Relaxed structures: Ag3VTe4

Biaxial strain was applied to Ag3VTe4 in the (110) plane. Positive strain is tensile. Indices refer to the conventional cell of the ordered crystal (P-43m). The atoms and the rest of the lattice relaxed, so that the only stress is the imposed one.

Ag3VTe4 (P-43m), relaxed in HISS (our DFT code):
{"group": "P-43m", "cell": {"a": 6.512}, "sites": [["Ag", "3c", 0, 0.5, 0.5], ["Te", "4e", 0.2735, 0.2735, 0.2735], ["V", "1b", 0.5, 0.5, 0.5]]}

Ag3VTe4 (P-43m), -2% biaxial strain in the (110) plane, relaxed in HSE06 (our DFT code):
{"group": "Cmm2", "cell": {"a": 9.002, "b": 9.361, "c": 6.365}, "sites": [["Ag", "2b", 0, 0.5, 0.9963], ["Ag", "4c", 0.25, 0.25, 0.5068], ["Te", "4d", 0.236, 0.5, 0.7291], ["Te", "4e", 0, 0.2747, 0.2668], ["V", "2b", 0, 0.5, 0.4983]]}

Ag3VTe4 (P-43m), -2% biaxial strain in the (110) plane, relaxed in PBEsol (our DFT code):
{"group": "Cmm2", "cell": {"a": 8.694, "b": 9.051, "c": 6.148}, "sites": [["Ag", "2b", 0, 0.5, 0.996], ["Ag", "4c", 0.25, 0.25, 0.5073], ["Te", "4d", 0.2484, 0.5, 0.7409], ["Te", "4e", 0, 0.2634, 0.2548], ["V", "2b", 0, 0.5, 0.4982]]}

Ag3VTe4 (P-43m), -2% biaxial strain in the (110) plane, relaxed in r2SCAN (our DFT code):
{"group": "Cmm2", "cell": {"a": 8.882, "b": 9.246, "c": 6.28}, "sites": [["Ag", "2b", 0, 0.5, 0.9961], ["Ag", "4c", 0.25, 0.25, 0.5072], ["Te", "4d", 0.2427, 0.5, 0.7355], ["Te", "4e", 0, 0.2685, 0.2602], ["V", "2b", 0, 0.5, 0.4981]]}

Ag3VTe4 (P-43m), -2% biaxial strain in the (110) plane, relaxed in HISS (our DFT code):
{"group": "Cmm2", "cell": {"a": 9.025, "b": 9.38, "c": 6.382}, "sites": [["Ag", "2b", 0, 0.5, 0.9965], ["Ag", "4c", 0.25, 0.25, 0.5067], ["Te", "4d", 0.2334, 0.5, 0.7267], ["Te", "4e", 0, 0.2769, 0.2692], ["V", "2b", 0, 0.5, 0.4983]]}

Ag3VTe4 (P-43m), -1% biaxial strain in the (110) plane, relaxed in HSE06 (our DFT code):
{"group": "Cmm2", "cell": {"a": 9.093, "b": 9.274, "c": 6.43}, "sites": [["Ag", "2b", 0, 0.5, 0.9981], ["Ag", "4c", 0.25, 0.25, 0.5033], ["Te", "4d", 0.2324, 0.5, 0.729], ["Te", "4e", 0, 0.273, 0.269], ["V", "2b", 0, 0.5, 0.4992]]}

Ag3VTe4 (P-43m), -1% biaxial strain in the (110) plane, relaxed in PBEsol (our DFT code):
{"group": "Cmm2", "cell": {"a": 8.783, "b": 8.962, "c": 6.21}, "sites": [["Ag", "2b", 0, 0.5, 0.9979], ["Ag", "4c", 0.25, 0.25, 0.5036], ["Te", "4d", 0.2445, 0.5, 0.7407], ["Te", "4e", 0, 0.2615, 0.2571], ["V", "2b", 0, 0.5, 0.4992]]}

Ag3VTe4 (P-43m), -1% biaxial strain in the (110) plane, relaxed in r2SCAN (our DFT code):
{"group": "Cmm2", "cell": {"a": 8.972, "b": 9.154, "c": 6.344}, "sites": [["Ag", "2b", 0, 0.5, 0.998], ["Ag", "4c", 0.25, 0.25, 0.5035], ["Te", "4d", 0.239, 0.5, 0.7355], ["Te", "4e", 0, 0.2666, 0.2624], ["V", "2b", 0, 0.5, 0.4991]]}

Ag3VTe4 (P-43m), -1% biaxial strain in the (110) plane, relaxed in HISS (our DFT code):
{"group": "Cmm2", "cell": {"a": 9.117, "b": 9.293, "c": 6.447}, "sites": [["Ag", "2b", 0, 0.5, 0.9982], ["Ag", "4c", 0.25, 0.25, 0.5033], ["Te", "4d", 0.2299, 0.5, 0.7267], ["Te", "4e", 0, 0.2752, 0.2714], ["V", "2b", 0, 0.5, 0.4992]]}

Ag3VTe4 (P-43m), +1% biaxial strain in the (110) plane, relaxed in HSE06 (our DFT code):
{"group": "Cmm2", "cell": {"a": 9.104, "b": 9.277, "c": 6.56}, "sites": [["Ag", "2b", 0, 0.5, 0.9982], ["Ag", "4c", 0.25, 0.25, 0.5031], ["Te", "4d", 0.2306, 0.5, 0.7267], ["Te", "4e", 0, 0.2745, 0.2715], ["V", "2b", 0, 0.5, 0.4993]]}

Ag3VTe4 (P-43m), +1% biaxial strain in the (110) plane, relaxed in PBEsol (our DFT code):
{"group": "Cmm2", "cell": {"a": 8.784, "b": 8.96, "c": 6.336}, "sites": [["Ag", "2b", 0, 0.5, 0.998], ["Ag", "4c", 0.25, 0.25, 0.5033], ["Te", "4d", 0.2425, 0.5, 0.7382], ["Te", "4e", 0, 0.2633, 0.2598], ["V", "2b", 0, 0.5, 0.4993]]}

Ag3VTe4 (P-43m), +1% biaxial strain in the (110) plane, relaxed in r2SCAN (our DFT code):
{"group": "Cmm2", "cell": {"a": 8.976, "b": 9.153, "c": 6.473}, "sites": [["Ag", "2b", 0, 0.5, 0.9981], ["Ag", "4c", 0.25, 0.25, 0.5033], ["Te", "4d", 0.2372, 0.5, 0.7331], ["Te", "4e", 0, 0.2683, 0.265], ["V", "2b", 0, 0.5, 0.4992]]}

Ag3VTe4 (P-43m), +1% biaxial strain in the (110) plane, relaxed in HISS (our DFT code):
{"group": "Cmm2", "cell": {"a": 9.125, "b": 9.301, "c": 6.577}, "sites": [["Ag", "2b", 0, 0.5, 0.9981], ["Ag", "4c", 0.25, 0.25, 0.5031], ["Te", "4d", 0.2283, 0.5, 0.7244], ["Te", "4e", 0, 0.2769, 0.2738], ["V", "2b", 0, 0.5, 0.4993]]}

Ag3VTe4 (P-43m), +2% biaxial strain in the (110) plane, relaxed in HSE06 (our DFT code):
{"group": "Cmm2", "cell": {"a": 9.021, "b": 9.369, "c": 6.625}, "sites": [["Ag", "2b", 0, 0.5, 0.9962], ["Ag", "4c", 0.25, 0.25, 0.506], ["Te", "4d", 0.2324, 0.5, 0.7246], ["Te", "4e", 0, 0.2779, 0.2718], ["V", "2b", 0, 0.5, 0.4988]]}

Ag3VTe4 (P-43m), +2% biaxial strain in the (110) plane, relaxed in PBEsol (our DFT code):
{"group": "Cmm2", "cell": {"a": 8.698, "b": 9.049, "c": 6.399}, "sites": [["Ag", "2b", 0, 0.5, 0.9959], ["Ag", "4c", 0.25, 0.25, 0.5065], ["Te", "4d", 0.2446, 0.5, 0.736], ["Te", "4e", 0, 0.267, 0.2602], ["V", "2b", 0, 0.5, 0.4987]]}

Ag3VTe4 (P-43m), +2% biaxial strain in the (110) plane, relaxed in r2SCAN (our DFT code):
{"group": "Cmm2", "cell": {"a": 8.891, "b": 9.244, "c": 6.537}, "sites": [["Ag", "2b", 0, 0.5, 0.9962], ["Ag", "4c", 0.25, 0.25, 0.5064], ["Te", "4d", 0.2391, 0.5, 0.7309], ["Te", "4e", 0, 0.2718, 0.2654], ["V", "2b", 0, 0.5, 0.4985]]}

Ag3VTe4 (P-43m), +2% biaxial strain in the (110) plane, relaxed in AM05 (VASP):
{"group": "Cmm2", "cell": {"a": 8.782, "b": 9.122, "c": 6.45}, "sites": [["Ag", "2b", 0, 0.5, 0.9963], ["Ag", "4c", 0.25, 0.25, 0.506], ["Te", "4d", 0.2412, 0.5, 0.7331], ["Te", "4e", 0, 0.2696, 0.2633], ["V", "2b", 0, 0.5, 0.4989]]}

Ag3VTe4 (P-43m), +2% biaxial strain in the (110) plane, relaxed in HISS (our DFT code):
{"group": "Cmm2", "cell": {"a": 9.043, "b": 9.393, "c": 6.642}, "sites": [["Ag", "2b", 0, 0.5, 0.9962], ["Ag", "4c", 0.25, 0.25, 0.5061], ["Te", "4d", 0.2301, 0.5, 0.7223], ["Te", "4e", 0, 0.2802, 0.2742], ["V", "2b", 0, 0.5, 0.4986]]}

Ag3VTe4 (P-43m), +2% biaxial strain in the (110) plane, other dimensions held, relaxed in HSE06 (our DFT code):
{"group": "Cmm2", "cell": {"a": 9.185, "b": 9.369, "c": 6.625}, "sites": [["Ag", "2b", 0, 0.5, 0.9981], ["Ag", "4c", 0.25, 0.25, 0.5031], ["Te", "4d", 0.2282, 0.5, 0.7242], ["Te", "4e", 0, 0.2771, 0.274], ["V", "2b", 0, 0.5, 0.4994]]}

Ag3VTe4 (P-43m), +2% biaxial strain in the (110) plane, other dimensions held, relaxed in PBEsol (our DFT code):
{"group": "Cmm2", "cell": {"a": 8.871, "b": 9.049, "c": 6.399}, "sites": [["Ag", "2b", 0, 0.5, 0.998], ["Ag", "4c", 0.25, 0.25, 0.5032], ["Te", "4d", 0.2395, 0.5, 0.7353], ["Te", "4e", 0, 0.2662, 0.2628], ["V", "2b", 0, 0.5, 0.4994]]}

Ag3VTe4 (P-43m), +2% biaxial strain in the (110) plane, other dimensions held, relaxed in r2SCAN (our DFT code):
{"group": "Cmm2", "cell": {"a": 9.063, "b": 9.244, "c": 6.537}, "sites": [["Ag", "2b", 0, 0.5, 0.9981], ["Ag", "4c", 0.25, 0.25, 0.5032], ["Te", "4d", 0.2344, 0.5, 0.7304], ["Te", "4e", 0, 0.271, 0.2677], ["V", "2b", 0, 0.5, 0.4993]]}

Ag3VTe4 (P-43m), +2% biaxial strain in the (110) plane, other dimensions held, relaxed in HISS (our DFT code):
{"group": "Cmm2", "cell": {"a": 9.209, "b": 9.393, "c": 6.642}, "sites": [["Ag", "2b", 0, 0.5, 0.9982], ["Ag", "4c", 0.25, 0.25, 0.5031], ["Te", "4d", 0.2259, 0.5, 0.7219], ["Te", "4e", 0, 0.2793, 0.2762], ["V", "2b", 0, 0.5, 0.4994]]}
